Relaxed structures: amorphous Si62Ti18B15Al5 oxide

A learned potential made each cell by melting and quenching, and DFT then relaxed it at 0 K.

A cell of the glass, with its volume free (AlB5O63Si21Ti6), relaxed in r2SCAN+rVV10:
96
Lattice="10.9734 0 0 0 10.9734 0 0 0 10.9734" pbc="T T T"
O 7.032 5.647 0
O 10.287 6.551 0.145
O 5.284 7.627 0.139
O 6.758 3.042 0.444
O 1.527 7.19 0.673
B 0.453 6.366 0.877
Si 1.73 8.747 0.997
Si 7.197 4.462 1.102
O 8.329 9.299 1.121
O 5.253 0.788 1.237
O 3.28 8.867 1.395
O 8.698 4.254 1.637
Si 4.593 7.971 1.572
O 10.478 2.344 1.698
O 0.566 5.386 1.799
B 0.788 2.068 2.12
O 0.623 9.153 2.116
O 1.153 0.756 2.194
O 4.242 6.562 2.313
O 5.634 8.99 2.349
O 6.347 4.815 2.442
Al 7.405 9.022 2.505
O 1.592 3.091 2.573
Si 9.438 3.204 2.601
Ti 5.281 0.118 2.897
Si 0.414 10.506 2.978
Si 0.857 4.475 3.074
O 8.442 2.138 3.34
O 7.252 10.676 3.258
O 9.847 10.847 3.318
O 7.885 7.678 3.443
O 3.648 10.609 3.401
Ti 5.02 5.399 3.491
O 10.369 4.015 3.673
Si 8.507 0.597 3.856
O 5.359 1.472 4.149
O 1.713 5.236 4.212
O 4.399 3.913 4.347
O 1.213 10.24 4.349
O 3.192 8.327 4.521
Si 2.764 9.9 4.561
O 5.212 6.574 4.868
Si 8.395 7.466 4.929
Si 4.375 2.432 5.015
O 2.823 1.913 5.076
O 9.882 8.208 5.064
O 8.395 0.488 5.45
O 8.559 5.931 5.443
Si 4.032 7.419 5.591
Si 1.783 5.366 5.845
O 7.383 8.138 6.027
O 3.15 10.458 6.02
O 0.403 1.991 6.079
O 2.941 6.417 6.257
B 10.421 8.304 6.309
Si 1.964 2.364 6.374
O 0.323 5.785 6.408
O 2.171 3.962 6.508
O 4.719 2.414 6.624
O 0.733 8.675 6.573
O 4.675 8.428 6.701
O 9.373 3.558 6.784
Ti 9.588 5.338 6.822
Si 8.112 0.588 7.035
Si 10.342 2.379 7.285
Si 3.904 9.756 7.256
O 6.934 1.61 7.37
O 9.578 7.985 7.385
O 9.46 1.111 7.734
O 7.668 10.167 7.699
Si 5.375 1.473 7.775
Ti 7.727 8.4 7.771
O 4.91 10.876 7.807
O 2.296 1.757 7.879
Si 1.19 8.948 8.125
O 2.786 9.182 8.272
O 0.279 2.839 8.548
O 9.281 5.788 8.57
O 0.423 10.308 8.566
B 1.374 2.049 8.874
O 6.653 7.314 8.862
O 0.696 7.683 9.017
O 5.241 1.928 9.329
O 4.822 5.548 9.543
Ti 9.974 7.214 9.464
B 3.758 4.809 9.648
O 2.76 4.109 9.737
O 8.832 8.764 9.655
O 1.311 1.329 10.044
Si 5.991 6.565 10.119
Si 0.559 10.87 10.089
O 7.485 0.184 10.419
Si 8.657 10.031 10.727
Ti 6.21 1.447 10.799
O 1.537 9.801 10.784
O 10.069 10.852 10.777

A cell of the glass, with its volume free (Al2B6O66Si21Ti6), relaxed in r2SCAN+rVV10:
101
Lattice="11.2283 0 0 0 11.2283 0 0 0 11.2283" pbc="T T T"
Ti 4.03 3.06 0.144
O 9.445 6.602 0.075
O 0.026 9.04 0.127
O 1.784 10.918 0.182
O 11.185 4.62 0.259
Si 4.314 8.492 0.308
Si 7.933 6.992 0.436
O 2.417 3.737 0.51
Si 5.467 5.514 0.535
O 4.175 1.323 0.741
O 4.822 7.009 0.741
O 2.715 8.528 0.668
O 7.062 5.662 0.758
O 0.542 2.041 0.923
O 5.007 9.81 0.967
Si 0.914 3.619 1.087
O 4.897 4.253 1.339
O 9.17 10.256 1.348
Si 4.795 0.081 1.583
O 7.939 7.976 1.722
O 6.291 0.613 1.98
Si 8.702 9.18 2.479
O 0.821 3.965 2.656
O 3.844 11.062 2.875
O 10.046 8.683 3.199
Si 6.616 1.37 3.367
O 5.743 2.724 3.515
O 1.107 10.072 3.453
O 8.15 1.812 3.595
O 7.796 9.85 3.611
Ti 2.727 10.493 4.15
Si 0.598 3.636 4.216
Si 11.207 9.158 4.194
O 10.616 2.59 4.461
O 6.138 0.374 4.563
O 8.691 4.597 4.592
O 2.936 5.877 4.633
O 5.126 4.98 4.668
O 0.654 7.789 4.688
Ti 8.904 2.767 4.944
O 1.916 3 4.871
Si 5.437 3.44 4.915
Si 6.85 10.171 4.872
O 0.273 5.011 5.015
O 5.755 9.001 4.961
B 4.228 5.919 5.06
O 3.202 9.034 5.129
O 2.617 0.551 5.391
Ti 1.385 6.366 5.424
O 10.65 10.046 5.448
O 4.294 2.639 5.702
B 8.986 5.208 5.768
Si 2.791 2.092 5.857
O 4.633 6.905 5.903
Si 4.534 8.506 5.885
O 6.733 3.285 5.95
O 8.783 6.509 6.068
O 7.503 10.336 6.314
O 8.841 1.564 6.42
O 9.449 4.286 6.739
B 0.013 10.219 6.681
O 1.538 6.637 7.225
B 8.859 7.299 7.204
O 0.843 9.306 7.215
O 10.969 0.14 7.407
O 2.409 2.207 7.409
O 4.593 9.014 7.438
Al 6.992 0.102 7.604
Si 6.416 3.07 7.578
Si 9.749 1.123 7.673
O 10.067 7.619 7.744
O 7.687 7.759 7.743
O 6.074 1.521 7.796
O 5.307 4.187 7.969
Si 9.278 3.825 8.294
Ti 0.594 7.752 8.267
O 10.147 2.46 8.49
O 7.705 3.492 8.479
O 8.596 0.275 8.57
O 5.434 6.468 8.615
O 3.41 0.073 8.699
Al 3.513 9.599 8.749
Si 2.836 1.568 8.845
B 5.282 5.165 8.924
Ti 6.297 8.04 8.874
O 6.895 10.08 8.953
O 9.728 4.942 9.326
B 8.206 10.327 9.273
O 1.937 8.991 9.465
O 3.867 2.556 9.615
O 1.438 1.611 9.688
O 0.402 6.703 9.815
O 4.562 8.744 9.936
O 9.014 9.609 10.052
O 5.109 4.84 10.267
O 7.131 7.695 10.424
Si 10.547 5.727 10.494
O 10.587 0.292 10.702
Si 0.817 0.949 10.998
Si 1.598 9.335 11.047
Si 10.027 10.105 11.226

A cell of the glass, with its volume free (Al2B4O63Si21Ti6), relaxed in r2SCAN+rVV10:
96
Lattice="11.048 0 0 0 11.048 0 0 0 11.048" pbc="T T T"
O 8.059 5.516 0.052
Si 7.65 10.125 0.073
O 0.273 1.964 0.368
Al 6.996 4.277 0.576
O 7.962 0.456 0.855
Si 4.691 6.211 0.953
O 7.864 8.844 0.99
O 5.485 4.861 1.145
O 10.739 8.124 1.147
O 4.173 10.412 1.24
O 5.367 7.59 1.308
O 7.575 2.976 1.476
O 3.195 6.089 1.525
O 10.855 10.68 1.546
Si 0.016 1.216 1.784
Si 8.098 1.57 2.002
O 1.962 9.244 1.984
Si 0.365 9.251 2.063
Al 6.773 8.171 2.187
O 9.672 1.743 2.454
O 1.334 1.477 2.687
Ti 3.606 9.489 2.729
O 9.815 5.952 3.032
O 1.1 6.333 3.035
Si 2.723 6.41 3.071
O 5.911 9.52 3.083
O 7.205 0.974 3.23
O 7.33 6.843 3.187
B 0.033 5.581 3.419
O 3.423 7.789 3.534
O 10.909 8.996 3.581
O 8.347 9.657 3.655
Si 6.969 10.527 3.81
O 3.198 10.855 3.838
Si 2.185 1.061 4.001
Si 8.572 6.326 4.031
O 3.199 5.227 4.081
O 0.14 4.455 4.227
O 3.049 2.332 4.506
Si 9.583 9.012 4.488
O 8.332 4.939 4.983
O 9.191 7.517 4.986
O 1.049 0.637 5.089
Ti 3.572 3.902 5.198
O 6.581 10.763 5.346
Ti 9.879 3.86 5.35
O 5.398 4.019 5.389
O 9.718 2.088 5.51
O 9.848 10.012 5.726
Ti 10.599 0.564 6.026
Ti 6.554 4.786 6.498
O 6.881 6.593 6.453
O 2.728 4.059 6.822
Si 6.868 10.565 6.898
O 10.387 4.378 6.959
O 7.325 9.054 7.215
O 8.102 0.47 7.393
O 0.344 0.315 7.655
O 3.798 1.913 7.74
O 7.243 3.494 7.677
Si 6.744 7.636 7.682
O 2.876 10.461 7.738
O 5.501 10.955 7.656
O 5.269 5.187 7.822
B 10.389 5.299 7.966
O 0.369 6.192 8.001
O 5.199 7.911 8.109
O 0.88 8.779 8.129
Si 4.087 0.396 8.221
Si 2.829 3.157 8.162
Si 1.374 10.294 8.343
O 2.782 7.004 8.539
O 1.421 2.691 8.771
O 9.356 5.268 8.844
Si 1.206 7.322 8.758
B 6.955 3.04 8.91
Si 8.42 0.8 8.96
O 7.444 7.049 9.012
O 9.741 1.682 9.135
Si 4.107 7.592 9.21
Si 4.923 4.778 9.305
O 7.224 1.832 9.441
O 3.571 3.942 9.403
Ti 0.411 1.485 9.687
O 8.504 10.427 9.743
O 4.092 0.376 9.836
O 6.237 3.901 9.863
Si 8.625 6.328 9.856
O 1.234 10.876 9.858
O 4.643 6.228 10.188
O 9.689 7.467 10.214
O 3.836 8.808 10.197
O 0.984 7.366 10.364
O 6.138 10.043 10.538
Si 4.561 10.181 10.772
B 10.82 7.65 10.949

A cell of the glass, with its volume free (Al2B6O66Si21Ti6), relaxed in r2SCAN+rVV10:
101
Lattice="11.2879 0 0 0 11.2879 0 0 0 11.2879" pbc="T T T"
O 7.542 2.074 0.013
O 0.755 0.637 0.144
O 5.569 9.418 0.141
Al 1.9 10.367 0.06
O 0.127 6.779 0.244
Si 1.685 7.235 0.169
O 9.839 1.633 1.129
B 5.873 10.188 1.242
B 10.754 6.165 1.303
B 3.718 0.008 1.41
Si 8.405 2.343 1.367
Si 0.11 1.506 1.472
O 3.64 1.452 1.49
O 0.925 2.848 1.541
O 8.584 3.93 1.488
O 9.389 6.391 1.466
O 7.201 10.404 1.505
O 2.228 7.399 1.673
O 2.418 10.579 1.85
O 4.895 10.778 1.982
O 0.081 5.386 2.198
Si 8.535 5.3 2.328
O 4.618 6.809 2.339
O 6.998 5.766 2.502
O 0.303 0.499 2.719
O 7.754 1.789 2.748
Al 1.177 4.142 2.687
O 2.729 4.939 2.669
Si 3.072 6.489 2.706
O 9.217 9.343 2.841
O 6.742 8.327 2.888
Si 7.64 9.658 2.876
Si 6.03 6.898 3.101
Si 1.426 10.718 3.185
O 0.752 9.269 3.373
O 9.047 4.994 3.852
Ti 10.415 8.788 4.064
O 7.197 10.607 4.122
O 2.736 7.128 4.192
Ti 7.096 1.116 4.311
O 0.87 3.531 4.305
O 9.784 7.15 4.52
O 2.203 11.269 4.478
O 5.51 1.914 4.642
O 5.692 6.835 4.69
B 9.471 5.85 4.819
O 4.181 9.713 5.123
O 3.305 3.228 5.274
O 10.109 10.082 5.276
Si 1.799 3.745 5.576
Si 2.147 6.853 5.678
Ti 4.772 8.071 5.689
Si 3.166 10.826 5.717
Si 4.477 2.29 5.834
O 7.857 1.294 5.939
O 0.765 7.757 5.927
O 1.816 5.326 5.972
O 9.535 5.435 6.117
O 3.883 0.854 6.353
O 3.371 7.375 6.616
Si 9.746 10.098 6.845
O 5.889 8.563 6.946
O 2.283 10.166 6.928
O 1.344 3.007 6.972
O 5.207 3.102 7.051
O 8.318 9.423 7.085
O 9.225 3 7.246
B 0.484 8.189 7.213
Si 8.64 1.508 7.335
O 9.763 0.321 7.441
Si 9.505 4.573 7.465
O 10.842 9.128 7.554
O 6.299 5.516 7.71
Si 7.105 8.833 7.952
Si 5.451 4.222 8.2
O 10.934 4.626 8.183
O 1.326 7.812 8.231
B 7.421 6.085 8.269
Si 0.75 3.491 8.397
O 8.491 5.272 8.498
O 7.511 7.404 8.598
Ti 2.227 9.367 8.553
O 7.716 1.403 8.675
O 4.091 4.876 8.767
O 3.944 9.401 9.032
O 6.643 9.95 9.02
O 0.156 2.104 9.116
O 6.239 3.462 9.418
O 1.719 4.17 9.462
O 1.376 10.815 9.476
Si 1.156 1.096 9.847
O 2.614 1.763 9.84
Si 6.827 2.02 9.863
Si 3.076 4.802 10.024
Ti 5.154 10.345 9.979
O 5.477 1.079 10.161
O 2.686 6.237 10.648
O 1.769 8.732 10.801
Ti 3.911 1.979 11.091
O 3.786 3.783 11.101
O 3.562 11.03 11.203

A cell of the glass, with its volume free (AlB5O67Si22Ti7), relaxed in r2SCAN+rVV10:
102
Lattice="11.033 0 0 0 11.033 0 0 0 11.033" pbc="T T T"
Si 6.755 5.281 0.449
Ti 0.335 5.865 0.418
Si 6.257 2.207 0.475
Ti 3.86 6.391 0.615
B 10.681 0.05 0.912
O 4.697 1.9 0.872
O 8.301 5.535 0.914
Ti 9.41 8.243 0.931
O 3.859 9.93 0.871
O 9.867 9.948 0.915
O 6.612 3.725 0.976
O 5.624 6.223 1.116
O 1.993 6.079 1.161
O 7.159 1.256 1.445
Ti 9.044 3.878 1.408
O 10.702 4.533 1.437
O 10.955 7.362 1.765
O 0.127 0.555 2.057
O 3.514 7.653 2.216
Si 4.326 1.437 2.405
Ti 1.568 7.437 2.538
O 8.534 7.928 2.516
O 2.999 0.565 2.647
B 6.799 0.599 2.582
Ti 3.678 9.46 2.639
O 5.458 0.312 2.824
O 1.797 9.341 2.914
Al 1.385 0.067 3.085
O 8.868 3.375 3.171
O 4.452 2.707 3.382
O 7.74 0.311 3.473
O 1.332 6.361 3.891
O 6.929 6.383 3.933
Si 8.026 7.588 4.018
O 2.515 4.11 4.335
O 4.367 9.178 4.298
O 5.061 5.01 4.454
Si 9.546 3.371 4.646
Si 4.07 3.74 4.576
O 10.902 4.256 4.601
O 7.426 8.994 4.588
O 9.768 10.374 4.609
O 1.14 0.496 4.714
B 5.798 6.145 4.666
Si 8.133 10.441 4.745
Si 1.26 5.005 4.796
O 9.951 1.897 5.147
O 9.149 7.104 5.123
Si 10.702 0.49 5.294
O 5.42 7.092 5.585
Si 4.397 8.328 5.681
O 8.534 3.947 5.769
O 4.159 3.059 6.03
O 2.956 7.674 5.975
O 0.399 8.033 6.02
O 7.744 0.185 6.129
O 1.421 5.563 6.307
Si 9.858 7.798 6.409
Si 1.625 7.141 6.659
O 9.078 9.122 6.838
O 10.764 0.121 6.901
O 6.543 2.604 6.927
O 4.75 9.327 6.897
Si 7.628 3.81 7.09
O 2.308 10.266 7.212
Si 4.972 2.38 7.257
O 6.882 5.245 7.26
O 4.518 0.841 7.372
Ti 8.595 10.687 7.65
Si 3.872 10.433 7.682
O 9.997 7.057 7.882
Si 0.904 10.632 7.932
O 4.496 5.686 8.289
O 1.542 7.291 8.284
O 8.449 3.521 8.456
Si 6.104 5.962 8.483
O 6.466 7.524 8.588
O 4.654 3.128 8.662
O 2.267 3.98 8.691
O 0.162 9.414 8.725
O 1.295 0.87 8.843
O 9.032 1.052 8.816
O 7.417 9.944 8.762
Si 0.082 7.768 8.867
Si 3.776 4.429 9.066
O 3.886 10.13 9.269
B 1.201 3.879 9.543
Si 8.364 2.316 9.553
Si 7.059 8.635 9.621
B 0.692 1.4 9.946
O 0.553 5.033 9.874
O 6.593 5.276 9.877
O 6.793 1.991 10
O 0.776 2.738 10.169
O 10.786 7.447 10.419
O 3.724 7.72 10.464
Si 4.33 9.25 10.534
O 3.795 4.841 10.642
O 8.236 8.072 10.563
O 0.002 0.544 10.735
O 5.92 9.111 10.659
O 9.054 2.808 10.948

A cell of the glass, with its volume free (Al3B5O66Si21Ti6), relaxed in r2SCAN+rVV10:
101
Lattice="11.2591 0 0 0 11.2591 0 0 0 11.2591" pbc="T T T"
O 0.057 6.344 -0.001
Si 9.624 11.052 0.291
Si 1.6 6.851 0.361
Si 6.886 1.143 0.519
O 2.469 5.478 0.52
O 8.014 11.25 0.467
Si 0.743 1.57 0.61
Ti 3.864 4.356 0.581
O 1.799 0.331 0.745
B 10.652 5.259 0.714
O 10.479 1.05 0.858
O 7.701 2.507 0.851
O 5.364 5.223 1.066
O 6.976 7.292 1.051
O 10.113 9.733 1.093
O 1.098 2.765 1.583
O 5.747 0.957 1.657
O 3.969 2.945 1.723
O 7.89 4.922 1.821
Si 6.619 5.928 1.848
O 1.539 7.467 1.872
O 10.873 5.052 2
Si 7.741 3.361 2.212
Si 5.096 2.144 2.564
Al 9.833 9.086 2.62
Al 0.703 3.913 2.796
O 6.308 3.156 2.987
O 8.226 9.06 3.1
O 8.908 2.869 3.177
O 2.09 4.958 3.276
O 6.29 6.178 3.396
Ti 2.147 6.688 3.37
O 3.758 7.434 3.743
O 10.921 8.525 3.802
O 4.492 1.442 3.892
O 6.539 11.008 3.902
O 4.087 10.056 4.045
O 11.255 3.218 4.228
Si 7.33 9.637 4.28
Si 5.035 0.042 4.473
Si 9.805 2.627 4.489
Si 4.52 8.583 4.593
O 6.162 8.551 4.64
B 6.556 5.832 4.677
O 9.718 1.041 4.861
O 0.897 6.858 4.923
B 11.168 7.946 4.977
O 7.852 5.772 5.173
O 5.458 5.532 5.47
O 8.343 10.066 5.501
O 9.078 3.387 5.781
Si 8.871 0.269 6.009
O 5.158 0.022 6.095
O 4.021 8.439 6.108
O 10.639 8.241 6.187
O 7.552 1.135 6.391
Si 0.927 5.92 6.367
O 1.999 4.749 6.508
Ti 8.846 4.968 6.486
O 10.623 5.478 6.464
Si 5.268 5.34 7.063
Si 6.211 0.639 7.158
O 9.826 0.144 7.314
O 1.31 7.126 7.408
O 6.865 5.173 7.528
O 4.388 4.119 7.639
Si 4.649 8.194 7.569
O 6.283 8.42 7.619
Si 11.238 8.007 7.74
O 5.505 1.908 7.821
O 4.547 6.576 7.793
Ti 2.552 4.074 8.177
O 2.187 2.353 8.314
O 8.728 9.274 8.31
O 0.089 9.492 8.34
O 6.651 10.878 8.326
O 9.003 4.807 8.539
Si 9.954 10.323 8.509
O 3.88 9.047 8.641
Si 7.141 9.369 8.611
O 10.385 7.082 8.765
O 1.046 4.815 9.051
Si 7.461 5.055 9.076
Ti 5.333 2.669 9.417
B 1.974 1.696 9.534
Ti 10.677 5.425 9.496
O 6.707 3.811 9.725
O 2.908 0.78 9.924
O 7.208 6.396 9.891
O 9.933 10.981 9.962
O 3.835 3.657 10.122
O 6.96 8.965 10.17
O 0.893 2.041 10.285
Al 3.602 8.686 10.31
O 5.998 1.363 10.438
O 2.086 7.828 10.495
O 4.852 7.536 10.751
Si 6.437 7.556 10.79
O 9.931 4.598 11.018
B 2.766 11.221 11.087
O 3.521 10.142 11.234
